Relaxed surfaces of S5Y14N9 (R-3m)

Miller indices refer to the conventional cell with roughly a = 3.6 Å, c = 127.6 Å. A slab's termination, or an adsorbate's site, needn't be the most stable one. Unless it was free, the lattice is the bulk crystal's, which may come from another functional.

A (1 0 -1 28) slab (36 N, 20 S and 56 Y atoms), relaxed in r2SCAN:
112
Lattice="3.5731 0 0 0 51.4608 0 0 0 23.6062" pbc="T T F"
S 1.787 2.762 7.635
S 1.787 10.333 7.644
S 1.787 24.723 7.598
S 1.787 32.291 7.617
S 1.787 39.843 7.676
Y 0 26.916 7.842
Y 0 4.953 7.879
Y 0 12.543 7.899
Y 0 34.462 7.894
Y 0 42.051 7.933
N 1.787 6.533 8.01
N 1.787 28.49 7.977
N 1.787 36.045 8.05
Y 0 0.615 8.147
Y 0 8.243 8.12
N 1.787 14.047 8.101
Y 0 22.573 8.105
Y 0 30.205 8.093
Y 0 37.758 8.148
N 1.787 43.553 8.139
Y 0 15.941 8.224
N 1.787 17.563 8.243
Y 0 19.254 8.247
N 1.787 21.046 8.177
N 1.787 50.549 8.221
Y 0 45.448 8.265
N 1.787 47.068 8.285
Y 0 48.759 8.291
Y 1.787 6.696 10.425
N 0 22.855 10.425
S 0 26.541 10.418
Y 1.787 28.66 10.39
N 0 30.327 10.439
N 0 0.898 10.47
S 0 4.58 10.455
N 0 8.362 10.466
S 0 12.09 10.476
Y 1.787 14.202 10.473
Y 1.787 24.447 10.518
S 0 34.068 10.466
Y 1.787 36.195 10.454
N 0 37.857 10.486
S 0 41.592 10.511
Y 1.787 43.707 10.51
Y 1.787 2.488 10.558
Y 1.787 9.996 10.603
N 0 15.829 10.563
Y 1.787 17.599 10.618
N 0 19.336 10.553
Y 1.787 21.034 10.566
Y 1.787 31.963 10.57
Y 1.787 39.5 10.641
N 0 45.331 10.605
N 0 48.838 10.598
Y 1.787 50.537 10.61
Y 1.787 47.104 10.661
Y 0 22.823 12.945
Y 0 0.866 12.989
N 1.787 2.636 13.043
Y 0 8.469 13.003
Y 0 15.977 13.048
Y 0 19.389 12.997
N 1.787 21.088 13.008
N 1.787 24.595 13.001
Y 0 30.426 12.965
Y 0 37.963 13.036
Y 0 48.892 13.04
Y 0 4.263 13.134
S 1.787 6.375 13.13
N 1.787 10.103 13.141
N 1.787 17.567 13.136
Y 0 26.219 13.096
S 1.787 28.334 13.095
N 1.787 32.069 13.121
S 1.787 35.858 13.14
Y 0 45.479 13.089
N 1.787 50.591 13.054
Y 0 11.769 13.181
S 1.787 13.885 13.151
Y 0 33.731 13.152
N 1.787 39.599 13.167
Y 0 41.266 13.216
S 1.787 43.385 13.188
N 1.787 47.071 13.181
Y 1.787 21.167 15.315
N 0 22.858 15.321
Y 1.787 24.478 15.342
N 0 0.902 15.363
Y 1.787 2.524 15.382
N 0 19.377 15.385
N 0 48.88 15.43
Y 1.787 50.672 15.359
N 0 4.418 15.505
Y 1.787 10.222 15.486
Y 1.787 17.85 15.459
N 0 26.373 15.467
Y 1.787 32.168 15.458
Y 1.787 39.721 15.513
Y 1.787 47.354 15.501
N 0 11.932 15.597
N 0 33.881 15.556
N 0 41.436 15.629
Y 1.787 5.922 15.707
Y 1.787 13.512 15.727
Y 1.787 27.875 15.674
Y 1.787 35.464 15.712
Y 1.787 43.01 15.764
S 0 30.083 15.93
S 0 8.133 15.962
S 0 15.704 15.971
S 0 37.635 15.989
S 0 45.203 16.008
